Relaxed structures: Fm-3m BaO(100) on I4/m Ba2CaWO6(110)

5 cells of BaO(100) on 2 of Ba2CaWO6(110), with [031] along [1-10]; the film is strained by −3.9% and −3.9% in the plane and +3.1% along its normal. The learned potential PET-MAD placed the film on the substrate, for up to three pairs of terminations. DFT then relaxed up to 6 Å on each side of the interface, with the rest of the substrate held and the rest of the film rigid, and the same atoms of each slab alone.

The interface (55 Ba, 10 Ca, 95 O and 10 W atoms), relaxed in r2SCAN+rVV10:
170
Lattice="5.9237 5.9258 0 -5.9279 5.9258 0 0 0 53.76" pbc="T T F"
O -0.32 5.603 7.375
O -0.323 11.529 7.375
O -2.87 3.053 7.73
Ba -0.032 3.129 7.709
Ba -2.803 5.892 7.714
Ba 3.123 5.892 7.714
O -2.872 8.978 7.73
Ba -0.034 9.055 7.709
O 1.601 1.62 9.538
O 1.599 7.546 9.538
Ca 0.018 0.018 9.6
W 2.959 2.96 9.641
Ca 0.016 5.943 9.6
W 2.957 8.886 9.641
O -4.312 4.333 9.655
O 1.614 4.333 9.655
O -1.615 7.518 9.657
O 4.311 7.518 9.657
O -1.597 4.308 9.797
O -1.599 10.233 9.797
O 2.876 2.876 11.57
O 2.874 8.802 11.57
Ba 0.003 2.966 11.772
Ba -2.961 5.931 11.772
Ba 2.965 5.931 11.772
Ba 0.001 8.892 11.772
O 0.048 0.047 11.925
O 0.046 5.973 11.925
W 0 0 13.84
O -1.359 1.358 13.84
Ca -2.964 2.963 13.84
Ca 2.962 2.963 13.84
O -4.569 4.567 13.84
O -1.36 4.568 13.786
O 1.357 4.567 13.84
O 4.566 4.568 13.786
W -0.002 5.926 13.84
O -1.361 7.284 13.84
O 1.358 1.358 13.894
O 1.356 7.284 13.894
O -0.04 5.888 15.76
O 5.886 5.888 15.76
Ba -0.001 2.963 15.934
Ba -2.965 5.926 15.934
Ba 2.961 5.926 15.934
Ba -0.003 8.889 15.934
O -2.926 3.001 16.109
O 3 3.001 16.109
Ca 0 0 18.029
O -1.605 1.605 18.029
O 1.604 1.605 17.975
W -2.964 2.963 18.029
W 2.962 2.963 18.029
O -4.323 4.321 18.029
O 1.603 4.321 18.029
Ca -0.002 5.926 18.029
O -1.607 7.53 18.029
O 1.602 7.53 17.975
O -1.606 4.321 18.083
O 4.32 4.321 18.083
O 2.924 2.925 19.95
O 2.921 8.851 19.95
Ba -0.001 2.963 20.124
Ba -2.965 5.926 20.124
Ba 2.961 5.926 20.124
Ba -0.003 8.889 20.124
O 0.038 0.038 20.298
O 0.036 5.964 20.298
O -1.314 4.5 22.081
Ca 2.94 8.869 22.144
Ca 2.956 2.979 22.207
O -4.504 4.625 22.197
W -0.046 5.922 22.229
O -1.454 7.226 22.172
O 4.511 7.206 22.207
O -1.3 10.426 22.16
W -0.009 11.833 22.228
O 1.307 1.413 22.28
O 1.384 4.635 22.274
O 1.254 7.33 22.355
O -0.247 5.866 24.173
O -0.001 11.789 24.155
Ba 0.129 2.927 24.27
O -2.715 3.046 24.326
Ba -3.052 6.08 24.295
Ba 3 5.802 24.36
Ba -0.148 8.884 24.41
O -2.877 8.971 24.472
W 3.005 8.781 26.085
O 1.503 4.397 26.232
O 1.639 10.084 26.221
O -1.548 1.582 26.3
O 1.55 1.734 26.252
O 4.308 4.378 26.412
Ca -0.23 5.827 26.419
O 1.7 7.464 26.386
W 2.912 3.088 26.48
Ca -5.73 5.871 26.545
O -1.74 7.563 26.525
O -1.773 4.111 26.854
O 2.708 3.279 28.346
Ba -0.035 2.611 28.539
O -4.934 5.977 28.986
Ba 1.63 6.261 28.979
Ba -3.482 3.806 29.292
Ba -2.101 7.037 29.252
O -0.558 5.029 29.369
Ba -1.109 10.68 29.391
O 3.791 7.371 29.567
O 0.254 8.376 29.558
O -3.364 3.842 31.924
O -2.207 7.291 31.923
Ba -0.879 4.884 32.006
O -0.998 10.793 32.036
Ba -4.6 6.154 32.065
Ba 3.798 7.356 32.117
O 1.494 6.065 32.209
Ba 0.237 8.393 32.152
Ba 2.572 3.729 32.28
O 0.274 2.574 32.373
Ba 0.217 2.553 34.995
Ba -3.339 3.738 34.995
O 2.587 3.738 34.995
O -0.969 4.923 34.995
O -4.525 6.108 34.995
Ba 1.401 6.108 34.995
Ba -2.155 7.293 34.995
O 3.771 7.293 34.995
O 0.215 8.478 34.995
Ba -0.971 10.849 34.995
O 0.217 2.553 37.839
O -3.339 3.738 37.839
Ba 2.587 3.738 37.839
Ba -0.969 4.923 37.839
Ba -4.525 6.108 37.839
O 1.401 6.108 37.839
O -2.155 7.293 37.839
Ba 3.771 7.293 37.839
Ba 0.215 8.478 37.839
O -0.971 10.849 37.839
Ba 0.217 2.553 40.684
Ba -3.339 3.738 40.684
O 2.587 3.738 40.684
O -0.969 4.923 40.684
O -4.525 6.108 40.684
Ba 1.401 6.108 40.684
Ba -2.155 7.293 40.684
O 3.771 7.293 40.684
O 0.215 8.478 40.684
Ba -0.971 10.849 40.684
Ba 2.587 3.739 43.542
Ba -0.969 4.924 43.542
Ba -4.525 6.109 43.542
Ba 3.771 7.294 43.542
Ba 0.215 8.479 43.542
O 0.217 2.555 43.612
O -3.338 3.74 43.612
O 1.401 6.111 43.612
O -2.155 7.296 43.612
O -0.971 10.851 43.612
O 2.591 3.732 46.184
O -0.965 4.918 46.184
O -4.521 6.103 46.184
O 3.775 7.288 46.184
O 0.218 8.473 46.184
Ba 0.219 2.551 46.38
Ba -3.337 3.736 46.38
Ba 1.403 6.106 46.38
Ba -2.153 7.292 46.38
Ba -0.969 10.847 46.38

The strained slab of Fm-3m BaO(100) alone (35 Ba and 35 O atoms), relaxed in r2SCAN+rVV10:
70
Lattice="5.9237 5.9258 0 -5.9279 5.9258 0 0 0 30.24" pbc="T T F"
Ba 0.22 2.543 6.593
Ba -3.336 3.728 6.593
Ba 1.404 6.099 6.593
Ba -2.152 7.284 6.594
Ba -0.968 10.839 6.593
O 2.591 3.728 6.775
O -0.965 4.912 6.775
O -4.521 6.097 6.775
O 3.775 7.283 6.774
O 0.219 8.468 6.775
O 0.22 2.543 9.303
O -3.336 3.729 9.303
O 1.404 6.099 9.303
O -2.152 7.284 9.301
O -0.968 10.84 9.305
Ba 2.59 3.729 9.421
Ba -0.966 4.914 9.42
Ba -4.522 6.099 9.421
Ba 3.774 7.284 9.42
Ba 0.218 8.47 9.421
Ba 0.219 2.544 12.278
Ba -3.337 3.729 12.278
O 2.589 3.729 12.278
O -0.967 4.914 12.278
O -4.523 6.099 12.278
Ba 1.403 6.099 12.278
Ba -2.153 7.285 12.278
O 3.773 7.285 12.278
O 0.217 8.47 12.278
Ba -0.969 10.84 12.278
O 0.219 2.544 15.122
O -3.337 3.729 15.122
Ba 2.589 3.729 15.122
Ba -0.967 4.914 15.122
Ba -4.523 6.099 15.122
O 1.403 6.099 15.122
O -2.153 7.285 15.122
Ba 3.773 7.285 15.122
Ba 0.217 8.47 15.122
O -0.969 10.84 15.122
Ba 0.219 2.544 17.966
Ba -3.337 3.729 17.966
O 2.589 3.729 17.966
O -0.967 4.914 17.966
O -4.523 6.099 17.966
Ba 1.403 6.099 17.966
Ba -2.153 7.285 17.966
O 3.773 7.285 17.966
O 0.217 8.47 17.966
Ba -0.969 10.84 17.966
Ba 2.589 3.73 20.825
Ba -0.967 4.915 20.825
Ba -4.523 6.101 20.825
Ba 3.773 7.286 20.825
Ba 0.217 8.471 20.825
O 0.219 2.547 20.894
O -3.337 3.732 20.894
O 1.403 6.102 20.894
O -2.153 7.287 20.894
O -0.969 10.843 20.894
O 2.593 3.724 23.466
O -0.964 4.909 23.466
O -4.519 6.094 23.466
O 3.776 7.28 23.466
O 0.22 8.465 23.466
Ba 0.221 2.542 23.662
Ba -3.335 3.728 23.662
Ba 1.405 6.098 23.662
Ba -2.151 7.283 23.662
Ba -0.967 10.839 23.662

The interface (55 Ba, 10 Ca, 95 O and 10 W atoms), relaxed in r2SCAN+rVV10:
170
Lattice="5.9237 5.9258 0 -5.9279 5.9258 0 0 0 53.76" pbc="T T F"
Ca -2.957 2.967 7.384
Ca -2.96 8.893 7.384
O -1.317 4.611 7.515
O 4.609 4.611 7.515
O -1.312 1.333 7.568
O -4.595 4.609 7.572
O 1.331 4.609 7.572
O -4.597 7.253 7.603
O -1.314 7.259 7.568
O 1.328 7.253 7.603
W -0.004 5.922 7.772
W -0.006 11.848 7.772
Ba 0.005 2.96 9.546
Ba -2.964 5.931 9.549
Ba 2.961 5.931 9.549
Ba 0.003 8.886 9.546
O -0.039 5.888 9.576
O 5.886 5.888 9.576
O -2.924 2.999 9.735
O -2.926 8.925 9.735
O 1.604 1.609 11.636
O 1.602 7.535 11.636
O -1.607 1.605 11.698
W -2.963 2.965 11.67
W 2.963 2.965 11.67
O -4.319 4.323 11.694
O 1.607 4.323 11.694
O -1.609 7.531 11.698
Ca 0.001 0.001 11.777
O -1.606 4.321 11.751
O 4.32 4.321 11.751
Ca -0.001 5.927 11.777
O 2.924 2.925 13.618
O 2.921 8.851 13.618
Ba -0.001 2.963 13.792
Ba -2.965 5.926 13.792
Ba 2.961 5.926 13.792
Ba -0.003 8.889 13.792
O 0.038 0.038 13.966
O 0.036 5.964 13.966
O -1.36 4.568 15.833
O 4.566 4.568 15.833
W 0 0 15.887
O -1.359 1.358 15.887
O 1.358 1.358 15.941
Ca -2.964 2.963 15.887
Ca 2.962 2.963 15.887
O -4.569 4.567 15.887
O 1.357 4.567 15.887
W -0.002 5.926 15.887
O -1.361 7.284 15.887
O 1.356 7.284 15.941
O -0.04 5.888 17.807
O 5.886 5.888 17.807
Ba -0.001 2.963 17.981
Ba -2.965 5.926 17.981
Ba 2.961 5.926 17.981
Ba -0.003 8.889 17.981
O -2.926 3.001 18.156
O 3 3.001 18.156
O 1.604 1.605 20.022
O 1.602 7.53 20.022
Ca 0 0 20.076
O -1.605 1.605 20.076
W -2.964 2.963 20.076
W 2.962 2.963 20.076
O -4.323 4.321 20.076
O -1.606 4.321 20.13
O 1.603 4.321 20.076
O 4.32 4.321 20.13
Ca -0.002 5.926 20.076
O -1.607 7.53 20.076
O 2.935 2.939 21.997
O 2.899 8.853 21.993
Ba -2.935 5.915 22.146
Ba 2.932 5.94 22.145
Ba -0.021 8.867 22.117
Ba 0.013 2.991 22.165
O 0.004 5.858 22.324
O -5.784 5.996 22.368
O -1.297 4.453 24.225
O 1.471 4.689 24.249
O -1.472 7.172 24.176
O 4.492 7.221 24.195
O 1.193 7.39 24.189
O -1.215 10.451 24.203
W 0.03 0.071 24.276
Ca 3.001 3.02 24.304
W -0.01 5.898 24.278
Ca 2.912 8.87 24.287
O 1.291 1.513 24.376
O -4.449 4.724 24.375
Ba 0.159 8.951 26.123
O -0.064 0.096 26.237
O -0.076 5.866 26.168
Ba -2.975 6.334 26.208
Ba 3.061 5.733 26.278
Ba -0.509 2.971 26.37
O 2.909 8.49 26.553
O -2.448 8.839 26.569
O 3.42 5.487 29.029
Ba -0.047 0.53 29.121
O -1.064 3.02 29.135
Ba 2.322 7.907 29.115
Ba -1.471 8.883 29.203
Ba 1.143 4.284 29.393
O 1.001 10.079 29.431
O -3.654 7.551 29.528
Ba -2.378 5.307 29.553
O -0.108 6.625 29.571
O 1.114 4.228 32.002
O -2.424 5.344 32.103
Ba 3.479 5.418 32.119
Ba 1.047 10.103 32.117
O -0.11 0.622 32.196
Ba -1.228 2.975 32.171
Ba -0.044 6.653 32.165
Ba -3.663 7.729 32.175
O 2.355 7.797 32.183
O -1.349 8.976 32.162
Ba -0.08 0.647 35.001
O -1.266 3.017 35.001
Ba 1.104 4.202 35.001
Ba -2.452 5.388 35.001
O 3.474 5.388 35.001
O -0.082 6.573 35.001
O -3.638 7.758 35.001
Ba 2.288 7.758 35.001
Ba -1.268 8.943 35.001
O 1.102 10.128 35.001
O -0.08 0.647 37.845
Ba -1.266 3.017 37.845
O 1.104 4.202 37.845
O -2.452 5.388 37.845
Ba 3.474 5.388 37.845
Ba -0.082 6.573 37.845
Ba -3.638 7.758 37.845
O 2.288 7.758 37.845
O -1.268 8.943 37.845
Ba 1.102 10.128 37.845
Ba -0.08 0.647 40.689
O -1.266 3.017 40.689
Ba 1.104 4.202 40.689
Ba -2.452 5.388 40.689
O 3.474 5.388 40.689
O -0.082 6.573 40.689
O -3.638 7.758 40.689
Ba 2.288 7.758 40.689
Ba -1.268 8.943 40.689
O 1.102 10.128 40.689
Ba -1.266 3.018 43.548
Ba 3.474 5.389 43.548
Ba -0.082 6.574 43.548
Ba -3.638 7.759 43.548
Ba 1.102 10.129 43.548
O -0.08 0.65 43.617
O 1.104 4.205 43.617
O -2.452 5.39 43.617
O 2.288 7.761 43.617
O -1.268 8.946 43.617
O -1.263 3.012 46.189
O 3.477 5.383 46.189
O -0.079 6.568 46.189
O -3.635 7.753 46.189
O 1.105 10.123 46.189
Ba -0.079 0.645 46.385
Ba 1.105 4.201 46.385
Ba -2.451 5.386 46.385
Ba 2.289 7.756 46.385
Ba -1.267 8.942 46.385
